Relaxed structures from a DFT study of these cases:
- N on O's site with added F near the interface of amorphous Al2O3 on amorphous InGaZnO4
- N on O's site near the interface of amorphous Al2O3 on amorphous InGaZnO4

They can include metastable forms and reference structures, such as a clean host or a free molecule. Learned potentials proposed many of the starting structures, and made any amorphous part.

A periodic cell (Al52FGa20In20NO157Zn20, charge +4), relaxed in r2SCAN:
271
Lattice="11 0 0 0 11 0 0 0 25.6374" pbc="T T T"
Ga 8.299 3.735 0.288
O 7.534 9.478 0.268
O 0.256 9.912 0.284
In 2.595 3.921 0.544
Zn 6.916 0.254 0.713
Zn 3.536 0.478 0.699
O 5.667 7.191 0.681
In 9.382 9.084 1.036
Ga 5.703 5.305 1.068
O 9.003 5.273 1.144
In 3.57 7.501 1.141
O 5.816 3.242 1.177
In 10.956 6.128 1.173
O 1.388 7.704 1.19
O 3.851 5.354 1.446
O 9.093 2.617 1.571
Zn 10.979 2.905 1.648
O 0.446 0.981 1.79
O 3.162 2.138 1.765
O 3.276 9.855 1.763
Zn 1.407 9.618 1.876
O 0.956 4.444 2.254
O 5.743 0.274 2.408
Ga 5.543 2.109 2.526
O 9.619 7.537 2.534
O 8.743 10.611 2.463
O 6.414 5.611 2.87
Zn 8.422 5.87 2.918
Ga 10.312 0.342 3.056
O 4.311 7.736 3.163
Zn 8.656 2.94 3.371
Ga 2.765 2.004 3.541
O 0.315 9.74 3.515
In 4.248 9.911 3.606
O 6.99 2.176 3.746
Zn 4.91 4.772 3.845
O 1.02 6.736 3.798
O 4.498 2.755 3.955
Ga 1.385 4.904 4.004
Ga 10.656 7.973 3.991
In 7.358 10.988 4.095
O 9.33 4.467 4.335
Zn 2.852 7.162 4.297
In 6.082 7.408 4.307
O 9.952 1.506 4.437
O 2.905 0.428 4.53
O 1.6 2.992 4.541
O 3.191 5.233 4.617
O 6.006 9.485 4.609
O 8.024 7.002 4.949
Zn 1.458 10.004 5.063
O 2.963 8.832 5.249
Zn 10.7 3.255 5.326
Ga 5.826 2.54 5.392
O 6.177 4.367 5.468
O 8.68 10.11 5.562
O 10.701 8.209 5.803
O 6.742 1.059 5.927
In 8.204 5.133 5.948
O 0.805 4.882 5.96
O 5.305 6.973 6.222
In 9.787 0.618 6.433
In 2.716 3.954 6.363
Zn 2.917 0.801 6.558
O 4.336 2.467 6.63
In 8.698 8.307 6.646
Zn 0.343 6.569 6.728
O 0.818 10.802 6.725
O 9.915 2.67 7.035
In 3.858 8.166 7.039
Zn 5.574 5.283 7.209
O 9.423 6.359 7.35
O 4.233 10.392 7.416
In 6.438 10.795 7.471
O 2.102 2.354 7.685
O 3.704 5.223 7.744
O 1.718 7.71 7.679
O 7.378 4.532 7.812
Ga 0.814 9.356 7.882
O 7.117 8.894 7.987
O 8.468 0.54 8.117
Ga 4.189 2.2 8.507
In 7.959 2.605 8.525
O 10.112 9.14 8.63
O 6.013 1.64 8.674
In 0.289 3.038 8.663
Zn 8.775 5.507 8.968
O 4.299 8.249 9.131
Ga 3.941 10.088 9.326
O 1.947 9.718 9.376
O 1.397 4.564 9.547
Ga 3.212 4.978 9.481
O 9.425 3.782 9.609
O 3.573 0.865 9.659
O 10.968 1.243 9.688
O 5.793 5.93 9.678
Zn 1.995 7.709 9.695
In 6.356 8.159 9.807
O 4.005 3.381 9.933
In 9.371 10.998 9.939
Zn 1.661 0.528 10.088
O 8.32 7.1 10.135
Ga 9.937 8.032 10.152
O 6.49 4.061 10.446
O 5.648 10.178 10.421
Zn 6.163 1.097 10.556
O 8.04 1.514 10.626
N 6.394 5.253 10.618
O 0.358 7.03 10.569
O 3.05 6.402 10.721
O 9.696 9.476 11.326
Ga 3.419 2.55 11.525
In 1.085 5.25 11.552
In 9.219 2.889 11.65
O 2.094 1.327 11.773
Ga 4.017 7.488 11.894
O 3.328 9.274 11.935
Zn 7.845 6.382 11.969
O 5.86 7.736 12.005
O 4.992 1.544 12.169
O 0.01 3.614 12.268
O 2.898 4.12 12.292
Zn 4.882 10.429 12.316
O 8.371 4.659 12.478
O 10.003 1.171 12.881
Ga 0.848 1.294 13.093
Ga 9.77 9.039 13.132
O 8.269 7.873 13.196
O 0.504 8.254 13.426
Ga 2.129 9.209 13.354
O 3.386 7.036 13.519
Ga 5.831 2.196 13.676
F 5.469 4.029 13.68
Zn 3.593 5.04 13.726
O 0.752 5.565 13.651
Ga 6.563 8.358 13.722
O 7.607 2.424 13.852
O 6.069 10.168 13.895
O 1.434 10.785 13.998
Al 0.162 3.971 14.079
Al 8.044 4.162 14.096
O 1.124 2.545 14.354
Al 0.613 6.952 14.669
O 9.499 9.978 14.652
In 9.252 1.111 14.869
O 9.565 3.757 14.869
O 7.438 5.562 14.999
O 3.061 9.168 15.007
O 5.716 7.603 15.232
O 5.215 1.509 15.274
Al 3.63 7.49 15.384
O 4.106 5.691 15.519
O 10.147 7.193 15.591
Al 6.065 10.937 15.554
Al 1.971 10.417 15.739
O 3.069 3.457 15.848
O 1.949 6.771 15.761
Al 5.831 5.72 15.872
O 7.69 0.341 16.132
Al 1.423 2.506 16.127
O 0.675 4.267 16.146
Al 8.571 6.504 16.143
Al 9.844 8.955 16.086
Al 2.384 5.067 16.244
O 2.309 1.008 16.329
O 8.181 8.287 16.367
O 0.486 9.612 16.4
O 10.573 1.859 16.467
Al 4.557 2.766 16.459
Al 9.882 3.565 16.723
O 5.815 4.052 16.663
O 5.476 9.769 16.727
Al 6.514 8.275 16.937
O 8.113 2.725 17.224
O 8.905 5.086 17.169
O 6.703 6.421 17.325
O 3.951 7.67 17.325
Al 7.309 4.212 17.628
O 2.724 10.125 17.648
Al 7.858 1.077 17.765
Al 4.206 9.315 17.895
O 4.31 1.94 17.957
O 2.517 5.216 17.975
O 1.541 2.577 18.089
Al 0.977 9.55 18.125
Al 2.631 1.044 18.188
Al 2.758 6.886 18.431
O 10.303 3.479 18.542
O 1.378 7.926 18.62
O 10.186 9.063 18.579
O 6.458 0.487 18.66
O 9.316 0.74 18.708
Al 10.874 1.756 18.681
Al 1.14 4.287 18.737
O 6.707 8.51 18.708
O 0.892 0.192 18.842
O 0.085 5.721 18.903
Al 7.186 6.786 19.149
O 7.449 4.708 19.314
Al 9.432 5.025 19.263
O 8.92 6.816 19.318
Al 10.686 7.41 19.312
Al 5.118 1.491 19.513
O 4.538 9.332 19.67
Al 9.464 10.264 19.678
Al 6.368 9.953 19.845
O 3.351 0.855 19.897
O 3.464 6.734 20.03
O 1.856 4.236 20.417
O 5.949 6.375 20.353
O 0.439 1.9 20.468
O 5.986 2.789 20.478
O 7.985 10.158 20.54
Al 0.962 0.184 20.75
Al 6.144 4.61 20.812
Al 4.846 7.745 20.809
O 5.572 0.34 20.92
O 2.05 9.747 20.874
O 9.758 4.702 20.982
O 0.094 7.451 21.04
Al 3.744 10.444 20.994
Al 2.941 5.462 21.132
O 10.434 10.358 21.105
Al 1.277 2.971 21.53
O 6.205 8.763 21.489
O 4.379 4.561 21.676
Al 6.596 1.654 21.848
Al 1.652 8.164 21.809
Al 0.053 5.766 21.865
O 3.607 8.269 22.053
O 1.82 6.282 22.221
Al 7.593 9.607 22.176
O 8.258 2.336 22.282
O 7.182 4.849 22.322
Al 8.865 4.177 22.428
O 2.681 2.443 22.541
O 0.986 0.471 22.564
O 0.425 3.966 22.679
O 3.861 10.932 22.793
Al 4.131 3.355 22.948
Al 10.6 10.233 22.9
O 9.062 9.072 23.032
O 7.002 0.102 23.052
O 9.781 5.917 23.144
O 5.593 2.375 23.162
Al 2.46 0.84 23.341
O 0.768 8.858 23.313
O 5.024 6.456 23.631
Al 6.578 5.768 23.718
Al 4.132 7.922 23.68
Al 9.278 7.45 23.792
Al 5.348 10.84 23.769
Al 8.679 1.684 23.894
O 9.997 0.523 24.233
O 9.32 3.515 24.244
O 7.577 7.167 24.233
O 5.349 9.136 24.281
Al 0.106 3.927 24.372
O 4.051 3.476 24.723
O 2.835 8.068 24.842
O 2.141 0.509 25.006
Al 5.702 2.634 25.039
Al 1.044 8.396 25.044
O 6.707 4.625 25.12
O 7.479 1.95 25.205
Al 6.535 8.22 25.221
O 5.181 0.803 25.279
O 1.017 5.129 25.271
O 10.273 7.651 25.263
O 0.622 2.576 25.392
Al 0.437 0.742 25.529

A periodic cell (Al52FGa20In20NO157Zn20, charge +2, net moment 2 μB), relaxed in r2SCAN:
271
Lattice="11 0 0 0 11 0 0 0 25.6374" pbc="T T T"
Ga 8.286 3.739 0.314
O 7.526 9.506 0.259
O 0.244 9.937 0.256
In 2.55 3.966 0.525
O 5.646 7.206 0.639
Zn 6.91 0.285 0.729
Zn 3.531 0.574 0.713
Ga 5.678 5.321 1.049
In 9.373 9.112 1.041
O 8.932 5.325 1.081
In 10.908 6.158 1.144
In 3.538 7.513 1.119
O 5.82 3.277 1.18
O 1.365 7.739 1.168
O 3.826 5.383 1.394
O 9.103 2.657 1.614
O 3.12 2.217 1.739
Zn 0.002 2.931 1.69
O 0.414 0.99 1.768
O 3.256 9.944 1.754
Zn 1.397 9.654 1.861
O 0.914 4.548 2.177
O 5.768 0.36 2.405
O 9.599 7.557 2.513
O 8.725 10.636 2.455
Ga 5.651 2.192 2.582
O 6.364 5.626 2.833
Zn 8.412 5.819 2.921
Ga 10.302 0.347 3.053
O 4.252 7.763 3.099
Ga 2.779 2.067 3.524
Zn 8.81 2.921 3.486
O 0.304 9.752 3.508
In 4.187 9.947 3.609
O 7.064 2.249 3.803
O 1.004 6.751 3.792
Zn 4.86 4.826 3.883
O 4.514 2.775 3.968
Ga 1.251 4.9 4.005
Ga 10.648 7.979 3.972
In 7.319 0.043 4.09
O 1.419 3.007 4.239
O 9.349 4.585 4.233
In 6.081 7.439 4.16
Zn 2.852 7.134 4.289
O 2.889 0.513 4.547
O 9.971 1.442 4.489
O 5.98 9.5 4.51
O 3.107 5.193 4.63
O 7.938 6.948 4.947
Zn 1.453 10.122 5.048
O 2.894 8.877 5.14
O 6.125 4.443 5.439
Ga 5.777 2.626 5.458
O 8.528 10.094 5.582
Zn 0.119 2.917 5.663
O 10.568 8.171 5.777
O 6.586 1.073 5.917
In 8.264 5.027 5.922
O 0.756 4.898 5.956
O 5.1 7.006 5.956
In 9.75 0.504 6.453
Zn 2.883 0.957 6.64
In 2.714 4.214 6.564
In 8.59 8.223 6.59
O 4.265 2.603 6.741
Zn 0.201 6.563 6.726
O 0.749 10.732 6.739
In 3.824 8.256 6.921
O 1.609 2.47 7.105
O 9.787 2.578 7.058
Zn 5.628 5.521 7.119
O 4.227 10.434 7.301
O 9.285 6.302 7.392
In 6.449 10.742 7.424
O 1.681 7.697 7.584
O 7.358 4.264 7.679
O 3.764 5.371 7.874
O 7.044 8.832 7.909
Ga 0.798 9.316 7.924
O 8.454 0.391 8.122
In 8.053 2.483 8.515
Ga 4.476 2.295 8.56
O 6.125 1.54 8.73
In 0.196 2.954 8.71
O 10.112 9.036 8.667
Zn 8.288 5.476 8.981
O 4.191 8.307 8.994
O 6.032 6.125 9.06
Ga 3.904 10.188 9.206
O 3.337 1.016 9.259
O 1.96 9.686 9.383
Zn 2.251 7.568 9.522
O 10.955 1.078 9.573
O 9.359 3.78 9.624
Ga 4.449 5.32 9.633
In 6.278 8.103 9.72
O 4.294 3.483 9.935
O 1.613 3.898 9.855
In 9.385 10.835 9.936
Zn 1.619 0.422 10.156
O 8.352 7.057 10.214
Ga 10.013 7.87 10.15
O 5.527 10.182 10.298
O 0.536 6.911 10.386
O 8.141 1.373 10.647
Zn 6.244 1.071 10.653
O 3.334 6.392 10.703
Ga 2.826 2.949 11.001
O 6.665 3.752 11.152
O 9.829 9.343 11.338
N 6.229 4.886 11.424
In 1.125 5.242 11.485
In 9.146 2.901 11.643
O 2.141 1.389 11.711
Zn 7.774 6.307 11.971
Ga 4.061 7.514 11.978
O 5.892 7.79 11.998
O 3.327 9.267 11.993
O 0.044 3.524 12.15
O 5.159 1.339 12.214
O 2.807 4.205 12.315
Zn 4.865 10.43 12.334
O 8.679 4.754 12.617
O 10.056 1.205 12.931
Ga 0.916 1.363 13.084
Ga 9.77 8.964 13.142
O 8.286 7.806 13.238
Ga 2.115 9.217 13.378
O 0.526 8.228 13.461
Ga 5.874 2.148 13.64
O 0.658 5.546 13.625
O 3.412 7 13.566
Zn 3.644 4.996 13.738
Ga 6.598 8.337 13.74
O 7.656 2.471 13.866
Al 0.07 3.94 13.88
F 5.396 3.936 13.884
O 6.113 10.118 13.936
O 1.472 10.83 13.99
Al 8.123 4.178 14.146
O 1.096 2.629 14.387
O 9.516 9.946 14.643
Al 0.607 6.902 14.68
In 9.297 1.088 14.883
O 9.642 3.793 14.941
O 7.449 5.537 15.049
O 3.036 9.149 15.035
O 5.279 1.49 15.292
O 5.728 7.578 15.254
Al 3.63 7.47 15.395
O 4.117 5.679 15.565
O 10.162 7.178 15.632
Al 6.107 10.919 15.557
Al 1.971 10.429 15.742
O 1.949 6.724 15.764
O 3.08 3.441 15.877
Al 5.838 5.696 15.904
O 7.736 0.315 16.149
Al 9.85 8.944 16.088
Al 1.423 2.523 16.162
Al 8.581 6.492 16.176
O 2.303 1.014 16.334
Al 2.435 5.055 16.295
Al 4.585 2.736 16.448
O 8.19 8.275 16.386
O 0.484 9.629 16.409
O 10.591 1.85 16.498
O 0.73 4.259 16.477
O 5.814 4.042 16.723
O 5.492 9.767 16.74
Al 9.921 3.564 16.769
Al 6.515 8.263 16.94
O 8.123 2.713 17.237
O 8.909 5.076 17.214
O 3.954 7.684 17.335
O 6.707 6.419 17.351
Al 7.318 4.189 17.655
O 2.728 10.134 17.661
Al 7.876 1.067 17.772
Al 4.215 9.328 17.896
O 4.318 1.912 17.954
O 2.601 5.231 18.023
Al 0.978 9.55 18.132
Al 2.64 1.035 18.2
O 1.557 2.532 18.153
Al 2.778 6.904 18.452
O 10.284 3.455 18.594
Al 1.127 4.3 18.618
O 1.382 7.926 18.619
O 10.186 9.054 18.584
O 6.471 0.482 18.667
O 9.323 0.732 18.728
Al 10.886 1.749 18.716
O 6.717 8.511 18.715
O 0.883 0.173 18.872
O 0.074 5.728 18.88
Al 7.186 6.787 19.157
O 7.445 4.7 19.337
Al 9.436 5.021 19.269
O 8.916 6.815 19.338
Al 10.685 7.405 19.306
Al 5.119 1.477 19.514
O 4.548 9.333 19.673
Al 9.47 10.254 19.687
Al 6.374 9.952 19.846
O 3.362 0.837 19.91
O 3.461 6.769 20.06
O 1.815 4.264 20.38
O 5.941 6.377 20.351
O 0.423 1.88 20.505
O 5.977 2.785 20.474
O 7.988 10.156 20.548
Al 0.956 0.173 20.77
Al 6.135 4.609 20.803
Al 4.853 7.748 20.828
O 5.584 0.335 20.927
O 2.039 9.739 20.868
O 9.752 4.712 20.99
O 0.095 7.446 21.033
Al 3.738 10.42 21.012
Al 2.923 5.458 21.106
O 10.427 10.346 21.121
Al 1.267 3.003 21.499
O 6.214 8.761 21.497
O 4.362 4.555 21.652
Al 6.589 1.661 21.847
Al 1.646 8.165 21.805
Al 0.056 5.767 21.865
O 3.614 8.335 22.05
O 1.831 6.294 22.217
Al 7.586 9.624 22.186
O 8.245 2.35 22.277
O 7.167 4.861 22.312
Al 8.848 4.195 22.428
O 2.663 2.454 22.518
O 0.989 0.441 22.582
O 0.43 3.985 22.671
O 3.858 10.959 22.8
Al 4.114 3.36 22.937
Al 10.592 10.236 22.914
O 9.05 9.085 23.043
O 6.999 0.121 23.06
O 9.773 5.932 23.138
O 5.583 2.387 23.155
Al 2.452 0.863 23.344
O 0.751 8.847 23.306
O 5.008 6.487 23.562
Al 6.553 5.784 23.704
Al 4.131 7.959 23.673
Al 9.262 7.46 23.79
Al 5.343 10.876 23.78
Al 8.673 1.713 23.893
O 9.985 0.549 24.224
O 9.304 3.535 24.231
O 7.558 7.18 24.218
O 5.349 9.165 24.275
Al 0.086 3.955 24.361
O 4.028 3.494 24.708
O 2.827 8.098 24.825
O 2.135 0.556 25.01
Al 5.695 2.68 25.038
Al 1.03 8.412 25.04
O 6.659 4.62 25.082
O 7.481 1.98 25.213
O 0.99 5.184 25.218
Al 6.534 8.246 25.213
O 5.181 0.842 25.28
O 10.248 7.679 25.256
O 0.6 2.612 25.389
Al 0.426 0.776 25.525

A periodic cell (Al52FGa20In20NO157Zn20, charge +3, net moment 1 μB), relaxed in r2SCAN:
271
Lattice="11 0 0 0 11 0 0 0 25.6374" pbc="T T T"
Ga 8.287 3.751 0.305
O 7.556 9.486 0.253
O 0.257 9.924 0.273
In 2.58 3.962 0.495
O 5.676 7.194 0.646
Zn 6.931 0.261 0.688
Zn 3.534 0.532 0.677
Ga 5.694 5.316 1.063
O 8.964 5.329 1.085
In 3.567 7.518 1.101
In 9.393 9.091 1.062
O 5.854 3.253 1.175
In 10.934 6.153 1.154
O 1.382 7.722 1.163
O 3.842 5.383 1.374
O 3.107 2.208 1.649
O 9.086 2.662 1.604
Zn 10.985 2.92 1.635
O 3.312 9.839 1.647
O 0.426 0.995 1.762
Zn 1.439 9.639 1.859
O 0.912 4.503 2.196
O 5.804 0.295 2.384
O 8.765 10.621 2.475
Ga 5.732 2.134 2.553
O 9.607 7.557 2.567
O 6.398 5.603 2.864
Zn 8.438 5.823 2.919
Ga 10.338 0.344 3.061
O 4.293 7.733 3.116
Ga 2.818 2.039 3.431
Zn 8.8 2.917 3.474
O 0.349 9.756 3.509
In 4.258 9.917 3.517
O 7.104 2.147 3.808
O 1.011 6.762 3.78
O 4.561 2.74 3.891
Zn 4.938 4.752 3.9
Ga 1.306 4.916 3.968
Ga 10.682 8.018 4.006
In 7.347 10.951 4.103
O 2.926 0.423 4.264
O 9.341 4.567 4.253
Zn 2.842 7.169 4.265
In 6.044 7.367 4.28
O 1.635 3.041 4.375
O 10.064 1.491 4.482
O 5.99 9.437 4.55
O 3.18 5.239 4.58
Zn 1.563 10.223 4.99
O 7.917 6.942 5.051
O 2.921 8.874 5.153
Ga 5.743 2.483 5.435
O 6.144 4.302 5.508
O 8.67 10.065 5.53
Zn 0.063 2.979 5.607
O 10.643 8.195 5.831
O 6.652 0.992 5.937
O 0.801 4.899 5.898
In 8.265 5.016 5.942
O 5.093 6.885 6.138
In 2.75 4.01 6.298
In 9.734 0.563 6.435
O 4.158 2.351 6.582
In 8.629 8.249 6.634
Zn 0.259 6.533 6.692
O 0.809 10.785 6.71
In 3.858 8.3 6.92
Zn 2.71 0.911 6.988
O 9.714 2.634 7.043
O 1.483 2.509 7.137
Zn 5.683 5.398 7.258
O 4.224 10.395 7.322
O 9.383 6.311 7.389
In 6.371 10.802 7.549
O 1.723 7.653 7.587
O 7.404 4.421 7.786
Ga 0.775 9.263 7.77
O 3.965 4.546 7.976
O 7.051 8.856 7.958
O 8.415 0.43 8.119
In 8.035 2.543 8.492
Ga 4.37 2.588 8.492
O 10.107 9.083 8.603
O 6.035 1.757 8.658
In 0.206 3.037 8.72
Zn 8.543 5.499 8.997
O 3.231 1.122 9.059
O 4.122 8.318 9.051
Ga 3.832 10.235 9.195
O 5.845 6.073 9.281
O 1.898 9.751 9.286
Zn 2.187 7.647 9.545
O 9.408 3.802 9.648
O 10.843 1.226 9.72
Ga 4.293 5.207 9.729
In 6.205 8.081 9.703
O 1.653 3.911 9.941
In 9.306 10.895 9.929
Zn 1.546 0.483 10.066
Ga 10.041 7.96 10.101
O 4.406 3.389 10.247
O 8.426 7.041 10.223
O 5.487 10.314 10.162
O 0.507 6.944 10.398
Zn 6.077 1.244 10.568
O 8.015 1.472 10.599
O 3.205 6.371 10.716
Ga 2.813 2.939 11.131
O 9.801 9.407 11.304
In 1.09 5.265 11.537
In 9.272 2.763 11.626
O 2.114 1.339 11.677
O 5.417 5.229 11.922
Ga 3.945 7.59 11.92
O 3.246 9.329 11.921
Zn 8.346 6.335 12.034
O 5.758 8.091 11.95
O 5.122 1.283 12.225
Zn 4.958 10.337 12.248
O 10.984 3.594 12.282
O 2.705 4.188 12.449
O 8.254 4.5 12.444
N 6.276 5.871 12.357
O 10.05 1.087 12.872
Ga 0.899 1.312 13.059
Ga 9.808 9.087 13.134
O 8.338 7.866 13.216
O 0.524 8.283 13.433
Ga 2.119 9.264 13.371
O 3.453 6.998 13.529
O 0.473 5.635 13.588
Ga 5.845 1.983 13.694
Ga 6.615 8.342 13.727
Zn 3.677 4.971 13.773
O 7.624 2.313 13.905
F 5.433 3.802 13.939
O 6.159 10.127 13.951
O 1.468 10.834 14.018
Al 0.148 3.979 14.078
Al 8.014 4.051 14.12
O 1.107 2.542 14.351
Al 0.589 6.965 14.666
O 9.521 9.967 14.681
In 9.285 1.089 14.877
O 9.557 3.705 14.874
O 7.469 5.497 15.013
O 3.063 9.151 15.008
O 5.749 7.559 15.223
O 5.252 1.42 15.356
Al 3.644 7.466 15.361
O 4.131 5.672 15.547
Al 6.129 10.878 15.597
O 1.962 6.722 15.694
O 10.173 7.202 15.657
Al 2.001 10.42 15.753
O 3.087 3.436 15.852
Al 5.856 5.683 15.881
Al 1.438 2.501 16.117
O 0.685 4.265 16.108
Al 8.591 6.484 16.146
Al 9.849 8.957 16.139
O 7.75 0.288 16.18
Al 2.404 5.047 16.238
O 2.326 1.009 16.341
O 8.18 8.264 16.36
O 0.51 9.615 16.395
O 10.597 1.847 16.491
Al 4.583 2.731 16.454
Al 9.887 3.547 16.723
O 5.823 4.031 16.705
O 5.492 9.72 16.746
Al 6.522 8.236 16.94
O 8.128 2.712 17.23
O 8.922 5.071 17.18
O 6.718 6.395 17.332
O 3.94 7.651 17.315
Al 7.322 4.196 17.641
O 2.741 10.119 17.645
Al 7.871 1.067 17.78
Al 4.211 9.29 17.892
O 4.309 1.944 17.976
O 2.513 5.212 17.967
O 1.554 2.582 18.086
Al 0.997 9.55 18.117
Al 2.645 1.05 18.192
Al 2.76 6.875 18.433
O 10.318 3.477 18.539
O 10.182 9.061 18.536
O 1.38 7.92 18.606
O 6.46 0.475 18.655
O 9.328 0.742 18.722
Al 10.886 1.751 18.66
Al 1.147 4.279 18.74
O 6.72 8.485 18.712
O 0.902 0.189 18.829
O 0.096 5.716 18.9
Al 7.197 6.769 19.154
O 7.467 4.699 19.323
Al 9.444 5.019 19.255
O 8.932 6.812 19.307
Al 10.692 7.405 19.295
Al 5.12 1.475 19.516
O 4.546 9.314 19.662
Al 9.47 10.254 19.666
Al 6.372 9.937 19.837
O 3.351 0.835 19.905
O 3.469 6.726 20.029
O 5.951 6.358 20.343
O 1.861 4.233 20.416
O 0.447 1.899 20.451
O 5.998 2.774 20.47
O 7.991 10.146 20.528
Al 0.97 0.184 20.734
Al 6.147 4.595 20.808
Al 4.858 7.731 20.808
O 2.041 9.736 20.849
O 5.578 0.322 20.913
O 9.761 4.704 20.974
O 0.095 7.452 21.022
Al 3.742 10.411 20.997
Al 2.946 5.456 21.132
O 10.443 10.349 21.086
Al 1.275 2.967 21.525
O 6.218 8.748 21.477
O 4.384 4.545 21.656
Al 6.608 1.64 21.841
Al 1.647 8.168 21.799
Al 0.055 5.769 21.857
O 3.615 8.306 22.029
O 1.825 6.291 22.208
Al 7.594 9.604 22.168
O 8.266 2.334 22.269
O 7.182 4.848 22.311
Al 8.862 4.183 22.42
O 0.989 0.472 22.54
O 2.683 2.444 22.529
O 0.424 3.971 22.665
O 3.86 10.934 22.786
Al 4.141 3.343 22.933
Al 10.599 10.24 22.887
O 7.001 0.097 23.037
O 9.066 9.075 23.015
O 5.602 2.365 23.146
O 9.783 5.929 23.13
Al 2.457 0.843 23.328
O 0.763 8.865 23.297
O 5.021 6.473 23.554
Al 6.568 5.775 23.702
Al 4.138 7.942 23.658
Al 9.274 7.458 23.786
Al 5.349 10.854 23.762
Al 8.696 1.709 23.889
O 9.999 0.531 24.208
O 9.307 3.534 24.228
O 7.571 7.176 24.206
O 5.358 9.146 24.268
Al 0.089 3.944 24.357
O 4.066 3.491 24.697
O 2.827 8.065 24.799
O 2.13 0.52 24.985
Al 5.712 2.655 25.03
Al 1.041 8.409 25.033
O 6.684 4.623 25.091
O 7.494 1.957 25.198
O 1 5.158 25.229
Al 6.55 8.235 25.21
O 5.192 0.821 25.264
O 10.264 7.671 25.253
O 0.593 2.587 25.363
Al 0.431 0.754 25.518
